Relaxed structures from a DFT study of Zn on W's site at the ⟨100⟩ edge dislocation in W (Im-3m)

They can include metastable forms and reference structures, such as a clean host or a free molecule. Learned potentials proposed many of the starting structures, and made any amorphous part.

The defect in the dipole's cell (W587Zn), relaxed in PBEsol with the first 382 atoms held:
588
Lattice="33.445 0 0 0.0809 31.2054 2.2307 0 0 8.9226" pbc="T T T"
W 2.45 0.112 2.232
W 15.821 0.064 2.232
W 5.795 0.27 2.232
W 12.425 0.322 2.232
W 9.115 0.389 2.233
W 24.232 1.835 2.231
W 20.968 1.888 2.232
W 27.504 1.912 2.231
W 30.802 2.045 2.232
W 17.658 2.068 2.232
W 0.664 2.185 2.232
W 3.999 2.333 2.232
W 14.274 2.309 2.232
W 7.396 2.539 2.232
W 10.779 2.627 2.232
W 22.636 4.068 2.231
W 25.859 4.076 2.231
W 19.402 4.161 2.232
W 29.096 4.163 2.231
W 16.137 4.323 2.232
W 32.348 4.284 2.231
W 2.171 4.414 2.232
W 12.809 4.541 2.233
W 5.481 4.56 2.232
W 8.957 4.834 2.232
W 21.084 6.326 2.231
W 24.266 6.288 2.231
W 27.449 6.329 2.231
W 17.896 6.437 2.232
W 30.641 6.422 2.231
W 0.392 6.541 2.232
W 14.69 6.59 2.232
W 3.595 6.667 2.232
W 11.393 6.681 2.233
W 6.807 6.814 2.232
W 22.718 8.534 2.231
W 25.854 8.534 2.232
W 19.59 8.608 2.232
W 28.993 8.598 2.231
W 16.487 8.743 2.232
W 32.126 8.707 2.232
W 1.792 8.837 2.232
W 13.454 8.913 2.232
W 4.85 8.987 2.232
W 7.802 9.185 2.233
W 10.563 9.183 2.232
W 21.205 10.814 2.231
W 24.3 10.77 2.231
W 27.401 10.803 2.231
W 18.135 10.932 2.232
W 30.495 10.9 2.231
W 0.12 11.032 2.232
W 15.109 11.109 2.232
W 3.159 11.185 2.232
W 12.132 11.34 2.232
W 6.156 11.366 2.233
W 9.147 11.52 2.232
W 31.969 13.237 2.232
W 16.683 13.304 2.232
W 1.557 13.392 2.232
W 13.679 13.516 2.232
W 4.576 13.559 2.232
W 7.603 13.698 2.233
W 10.657 13.694 2.232
W 33.437 15.603 2.232
W 15.21 15.702 2.232
W 3.022 15.76 2.233
W 6.063 15.893 2.233
W 9.124 15.944 2.233
W 12.184 15.875 2.233
W 1.46 17.969 2.232
W 4.512 18.101 2.233
W 13.72 18.072 2.232
W 7.584 18.179 2.233
W 10.661 18.172 2.233
W 2.935 20.306 2.233
W 6.028 20.403 2.233
W 9.13 20.437 2.233
W 12.224 20.392 2.233
W 4.436 22.608 2.233
W 7.576 22.673 2.232
W 10.712 22.672 2.233
W 2.789 24.784 2.233
W 5.981 24.877 2.233
W 9.164 24.918 2.233
W 12.345 24.88 2.233
W 1.082 26.922 2.233
W 4.334 27.044 2.233
W 14.027 27.045 2.232
W 7.571 27.131 2.233
W 10.794 27.138 2.233
W 32.765 29.021 2.232
W 15.771 29.138 2.232
W 2.628 29.161 2.232
W 5.926 29.295 2.233
W 12.462 29.318 2.232
W 9.198 29.371 2.233
W 17.608 31.142 2.232
W 30.98 31.095 2.232
W 0.782 0.036 4.463
W 4.119 0.189 4.463
W 14.101 0.205 4.463
W 7.46 0.346 4.463
W 10.766 0.388 4.463
W 22.601 1.844 4.462
W 25.863 1.861 4.462
W 19.317 1.969 4.462
W 29.15 1.976 4.462
W 32.454 2.115 4.462
W 15.971 2.182 4.463
W 2.324 2.257 4.463
W 5.684 2.424 4.463
W 12.457 2.529 4.462
W 9.075 2.605 4.463
W 21.022 4.102 4.462
W 24.245 4.059 4.462
W 27.475 4.113 4.462
W 17.77 4.238 4.462
W 30.719 4.221 4.462
W 0.532 4.348 4.462
W 14.488 4.428 4.463
W 3.808 4.481 4.462
W 7.179 4.674 4.463
W 10.594 4.912 4.462
W 22.674 6.297 4.462
W 25.855 6.3 4.462
W 19.489 6.374 4.462
W 29.042 6.37 4.462
W 16.29 6.512 4.463
W 32.237 6.48 4.462
W 1.988 6.603 4.462
W 5.187 6.731 4.463
W 13.061 6.655 4.463
W 8.479 6.904 4.462
W 24.284 8.525 4.462
W 21.151 8.563 4.462
W 27.423 8.559 4.462
W 30.56 8.65 4.462
W 18.032 8.67 4.462
W 0.24 8.77 4.463
W 14.951 8.826 4.463
W 3.329 8.908 4.463
W 11.968 9.009 4.462
W 6.335 9.067 4.464
W 9.197 9.36 4.463
W 22.75 10.782 4.462
W 25.85 10.777 4.462
W 28.95 10.845 4.462
W 19.666 10.865 4.462
W 16.614 11.014 4.463
W 32.033 10.962 4.462
W 1.644 11.107 4.463
W 13.614 11.212 4.463
W 4.661 11.273 4.463
W 7.637 11.475 4.463
W 10.658 11.481 4.463
W 0.043 13.313 4.463
W 15.179 13.408 4.463
W 3.068 13.475 4.463
W 6.085 13.639 4.463
W 12.176 13.619 4.463
W 9.13 13.722 4.463
W 1.507 15.683 4.463
W 4.54 15.831 4.463
W 13.7 15.797 4.463
W 7.59 15.933 4.464
W 10.656 15.926 4.463
W 2.984 18.04 4.463
W 12.194 18.133 4.463
W 6.046 18.15 4.464
W 9.123 18.187 4.464
W 4.48 20.361 4.463
W 7.579 20.429 4.463
W 10.68 20.424 4.464
W 2.869 22.557 4.463
W 6.007 22.647 4.463
W 12.279 22.643 4.463
W 9.146 22.681 4.463
W 4.387 24.836 4.464
W 7.574 24.906 4.463
W 10.756 24.91 4.463
W 2.711 26.986 4.463
W 5.955 27.093 4.463
W 9.185 27.148 4.463
W 12.408 27.104 4.463
W 0.975 29.091 4.463
W 4.28 29.231 4.463
W 14.113 29.237 4.463
W 7.566 29.345 4.463
W 10.829 29.363 4.463
W 32.647 31.17 4.463
W 2.45 0.112 6.693
W 15.821 0.064 6.694
W 5.795 0.27 6.694
W 12.425 0.322 6.694
W 9.115 0.389 6.694
W 24.232 1.835 6.693
W 20.968 1.888 6.693
W 27.504 1.912 6.693
W 30.802 2.045 6.693
W 17.658 2.068 6.693
W 0.664 2.185 6.693
W 3.999 2.333 6.693
W 14.274 2.309 6.694
W 7.396 2.539 6.694
W 10.779 2.627 6.694
W 22.636 4.068 6.693
W 25.859 4.076 6.693
W 19.402 4.161 6.693
W 29.096 4.163 6.693
W 16.137 4.323 6.693
W 32.348 4.284 6.693
W 2.171 4.414 6.693
W 12.809 4.541 6.694
W 5.481 4.56 6.694
W 8.957 4.834 6.694
W 21.084 6.326 6.693
W 24.266 6.288 6.693
W 27.449 6.329 6.693
W 17.896 6.437 6.693
W 30.641 6.422 6.693
W 0.392 6.541 6.693
W 14.69 6.59 6.693
W 3.595 6.667 6.693
W 11.393 6.681 6.694
W 6.807 6.814 6.693
W 22.718 8.534 6.693
W 25.854 8.534 6.693
W 19.59 8.608 6.693
W 28.993 8.598 6.693
W 16.487 8.743 6.693
W 32.126 8.707 6.693
W 1.792 8.837 6.693
W 13.454 8.913 6.693
W 4.85 8.987 6.694
W 7.802 9.185 6.694
W 10.563 9.183 6.694
W 21.205 10.814 6.693
W 24.3 10.77 6.692
W 27.401 10.803 6.693
W 18.135 10.932 6.693
W 30.495 10.9 6.693
W 0.12 11.032 6.693
W 15.109 11.109 6.693
W 3.159 11.185 6.693
W 12.132 11.34 6.693
W 6.156 11.366 6.694
W 9.147 11.52 6.694
W 31.969 13.237 6.693
W 16.683 13.304 6.693
W 1.557 13.392 6.693
W 13.679 13.516 6.694
W 4.576 13.559 6.694
W 7.603 13.698 6.694
W 10.657 13.694 6.694
W 33.437 15.603 6.694
W 15.21 15.702 6.693
W 3.022 15.76 6.694
W 6.063 15.893 6.694
W 9.124 15.944 6.694
W 12.184 15.875 6.694
W 1.46 17.969 6.694
W 4.512 18.101 6.694
W 13.72 18.072 6.694
W 7.584 18.179 6.694
W 10.661 18.172 6.694
W 2.935 20.306 6.694
W 6.028 20.403 6.694
W 9.13 20.437 6.694
W 12.224 20.392 6.694
W 4.436 22.608 6.694
W 7.576 22.673 6.694
W 10.712 22.672 6.694
W 2.789 24.784 6.694
W 5.981 24.877 6.694
W 9.164 24.918 6.694
W 12.345 24.88 6.694
W 1.082 26.922 6.694
W 4.334 27.044 6.694
W 14.027 27.045 6.694
W 7.571 27.131 6.694
W 10.794 27.138 6.694
W 32.765 29.021 6.693
W 15.771 29.138 6.694
W 2.628 29.161 6.694
W 5.926 29.295 6.694
W 12.462 29.318 6.694
W 9.198 29.371 6.694
W 17.608 31.142 6.693
W 30.98 31.095 6.693
W 0.782 0.036 8.924
W 4.119 0.189 8.924
W 14.101 0.205 8.925
W 7.46 0.346 8.925
W 10.766 0.388 8.925
W 22.601 1.844 8.924
W 25.863 1.861 8.924
W 19.317 1.969 8.924
W 29.15 1.976 8.924
W 32.454 2.115 8.924
W 15.971 2.182 8.924
W 2.324 2.257 8.924
W 5.684 2.424 8.925
W 12.457 2.529 8.924
W 9.075 2.605 8.925
W 21.022 4.102 8.924
W 24.245 4.059 8.924
W 27.475 4.113 8.924
W 17.77 4.238 8.924
W 30.719 4.221 8.924
W 0.532 4.348 8.924
W 14.488 4.428 8.925
W 3.808 4.481 8.924
W 7.179 4.674 8.924
W 10.594 4.912 8.924
W 22.674 6.297 8.924
W 25.855 6.3 8.924
W 19.489 6.374 8.924
W 29.042 6.37 8.923
W 16.29 6.512 8.924
W 32.237 6.48 8.924
W 1.988 6.603 8.924
W 5.187 6.731 8.925
W 13.061 6.655 8.925
W 8.479 6.904 8.924
W 24.284 8.525 8.924
W 21.151 8.563 8.924
W 27.423 8.559 8.924
W 30.56 8.65 8.924
W 18.032 8.67 8.924
W 0.24 8.77 8.924
W 14.951 8.826 8.924
W 3.329 8.908 8.924
W 11.968 9.009 8.924
W 6.335 9.067 8.925
W 9.196 9.36 8.925
W 22.75 10.782 8.924
W 25.85 10.777 8.924
W 28.95 10.845 8.924
W 19.666 10.865 8.924
W 16.614 11.014 8.925
W 32.033 10.962 8.924
W 1.644 11.107 8.925
W 13.614 11.212 8.924
W 4.661 11.273 8.925
W 7.637 11.475 8.925
W 10.658 11.481 8.925
W 0.043 13.313 8.925
W 15.179 13.408 8.924
W 3.068 13.475 8.924
W 6.085 13.639 8.925
W 12.176 13.619 8.925
W 9.13 13.722 8.925
W 1.507 15.683 8.924
W 4.54 15.831 8.924
W 13.7 15.797 8.924
W 7.59 15.933 8.924
W 10.656 15.926 8.924
W 2.984 18.04 8.924
W 12.194 18.133 8.924
W 6.046 18.15 8.924
W 9.123 18.187 8.924
W 4.48 20.361 8.924
W 7.579 20.429 8.924
W 10.68 20.424 8.924
W 2.869 22.557 8.924
W 6.007 22.647 8.924
W 12.279 22.643 8.924
W 9.146 22.681 8.924
W 4.387 24.836 8.924
W 7.574 24.906 8.924
W 10.756 24.91 8.924
W 2.711 26.986 8.924
W 5.955 27.093 8.924
W 9.185 27.148 8.924
W 12.408 27.104 8.924
W 0.975 29.091 8.924
W 4.28 29.231 8.924
W 14.113 29.237 8.924
W 7.566 29.345 8.924
W 10.829 29.363 8.924
W 32.647 31.17 8.924
W 22.768 13.035 2.231
W 25.846 13.026 2.231
W 19.71 13.137 2.232
W 28.918 13.105 2.232
W 21.245 15.336 2.23
W 24.305 15.259 2.232
W 27.368 15.311 2.229
W 30.409 15.447 2.232
W 18.221 15.511 2.232
W 22.774 17.515 2.232
W 25.826 17.501 2.233
W 28.85 17.65 2.23
W 19.76 17.706 2.23
W 31.869 17.817 2.231
W 16.753 17.908 2.231
W 24.288 19.684 2.214
W 27.27 19.835 2.232
W 21.32 19.886 2.23
W 30.263 20.025 2.229
W 18.338 20.108 2.229
W 33.306 20.177 2.232
W 15.302 20.277 2.232
W 25.606 21.995 2.239
W 22.931 22.051 2.223
W 28.553 22.22 2.226
W 20.022 22.302 2.228
W 31.625 22.372 2.231
W 1.299 22.5 2.232
W 16.961 22.465 2.232
W 13.845 22.598 2.231
W 26.581 24.381 2.227
W 22.045 24.528 2.223
W 29.815 24.537 2.231
W 18.751 24.616 2.232
W 33.03 24.666 2.232
W 15.538 24.767 2.232
W 24.468 26.376 2.238
W 27.928 26.635 2.23
W 20.619 26.67 2.229
W 31.249 26.789 2.231
W 17.295 26.881 2.231
W 22.649 28.58 2.23
W 26.031 28.666 2.229
W 19.154 28.898 2.23
W 29.424 28.869 2.231
W 24.314 30.818 2.231
W 21.003 30.886 2.231
W 27.632 30.934 2.231
W 24.306 13.017 4.462
W 21.235 13.075 4.462
W 27.383 13.056 4.462
W 18.192 13.214 4.462
W 30.446 13.166 4.462
W 22.773 15.281 4.462
W 25.839 15.27 4.462
W 19.73 15.416 4.462
W 28.89 15.374 4.462
W 31.923 15.524 4.463
W 16.717 15.607 4.462
W 24.3 17.488 4.462
W 21.257 17.592 4.462
W 27.345 17.562 4.462
W 30.36 17.735 4.463
W 18.258 17.809 4.462
W 33.385 17.896 4.462
W 15.242 17.998 4.463
W 22.778 19.722 4.462
W 25.793 19.717 4.462
W 28.761 19.937 4.462
W 19.837 20.01 4.463
W 31.78 20.103 4.463
W 1.394 20.245 4.463
W 16.828 20.196 4.462
W 13.769 20.342 4.462
W 24.242 21.816 4.462
W 27.091 22.139 4.461
W 21.487 22.215 4.463
W 30.091 22.299 4.463
W 18.494 22.383 4.462
W 33.183 22.438 4.463
W 15.406 22.537 4.463
W 24.93 24.3 4.463
W 28.221 24.472 4.462
W 20.375 24.556 4.462
W 31.428 24.604 4.463
W 1.188 24.727 4.463
W 17.147 24.694 4.462
W 13.943 24.832 4.462
W 22.83 26.296 4.464
W 26.231 26.53 4.462
W 29.609 26.723 4.462
W 18.943 26.781 4.462
W 32.893 26.858 4.463
W 15.662 26.967 4.463
W 24.351 28.606 4.462
W 20.969 28.681 4.463
W 27.741 28.779 4.462
W 31.1 28.947 4.462
W 17.458 29.024 4.462
W 22.662 30.819 4.462
W 25.969 30.861 4.462
W 19.327 31.001 4.462
W 29.309 31.016 4.462
W 22.768 13.035 6.693
W 25.846 13.026 6.694
W 19.71 13.137 6.693
W 28.918 13.105 6.692
W 21.245 15.336 6.695
W 24.305 15.259 6.692
W 27.368 15.311 6.695
W 30.409 15.447 6.692
W 18.221 15.511 6.693
W 22.774 17.515 6.693
W 25.826 17.501 6.691
W 28.85 17.65 6.694
W 19.759 17.706 6.695
W 31.869 17.817 6.693
W 16.753 17.908 6.694
W 24.288 19.685 6.711
W 27.27 19.836 6.693
W 21.32 19.886 6.696
W 30.264 20.026 6.696
W 18.338 20.107 6.696
W 33.306 20.177 6.693
W 15.303 20.277 6.693
W 22.93 22.049 6.702
W 25.605 21.997 6.684
W 28.553 22.22 6.698
W 20.022 22.302 6.698
W 31.625 22.371 6.694
W 1.299 22.5 6.694
W 16.961 22.465 6.693
W 13.845 22.598 6.694
W 26.581 24.382 6.696
W 22.045 24.528 6.7
W 29.815 24.537 6.695
W 18.752 24.616 6.693
W 33.03 24.666 6.693
W 15.538 24.767 6.693
W 24.468 26.376 6.686
W 27.928 26.635 6.694
W 20.619 26.67 6.694
W 31.249 26.789 6.695
W 17.295 26.881 6.693
W 22.649 28.58 6.694
W 26.031 28.666 6.695
W 19.154 28.898 6.694
W 29.424 28.869 6.693
W 24.314 30.818 6.693
W 21.003 30.886 6.693
W 27.632 30.935 6.693
W 24.306 13.019 8.923
W 21.234 13.075 8.923
W 27.384 13.056 8.923
W 18.192 13.216 8.924
W 30.446 13.167 8.924
W 22.772 15.28 8.923
W 25.84 15.27 8.923
W 19.73 15.414 8.924
W 28.892 15.372 8.923
W 31.924 15.525 8.924
W 16.716 15.608 8.924
W 24.298 17.472 8.923
W 21.26 17.598 8.923
W 27.342 17.562 8.923
W 30.357 17.734 8.924
W 18.26 17.809 8.924
W 33.384 17.897 8.924
W 15.243 17.998 8.924
W 22.789 19.744 8.924
W 25.784 19.717 8.923
W 28.759 19.939 8.924
W 19.842 20.016 8.924
W 31.778 20.105 8.924
W 1.393 20.246 8.925
W 16.83 20.2 8.924
W 13.769 20.343 8.924
Zn 24.27 21.845 8.923
W 26.995 22.135 8.923
W 21.575 22.225 8.925
W 30.063 22.301 8.924
W 18.522 22.387 8.924
W 33.178 22.438 8.924
W 15.413 22.536 8.924
W 24.851 24.296 8.925
W 20.379 24.55 8.923
W 28.219 24.465 8.924
W 31.428 24.601 8.924
W 1.189 24.726 8.924
W 17.146 24.692 8.924
W 13.943 24.831 8.924
W 22.84 26.275 8.924
W 26.213 26.504 8.923
W 29.601 26.718 8.924
W 18.943 26.776 8.923
W 32.891 26.856 8.924
W 15.662 26.966 8.924
W 24.352 28.603 8.923
W 20.972 28.68 8.924
W 27.735 28.773 8.923
W 31.1 28.946 8.924
W 17.458 29.024 8.924
W 22.662 30.82 8.923
W 25.969 30.861 8.923
W 19.328 31.002 8.924
W 29.306 31.013 8.923
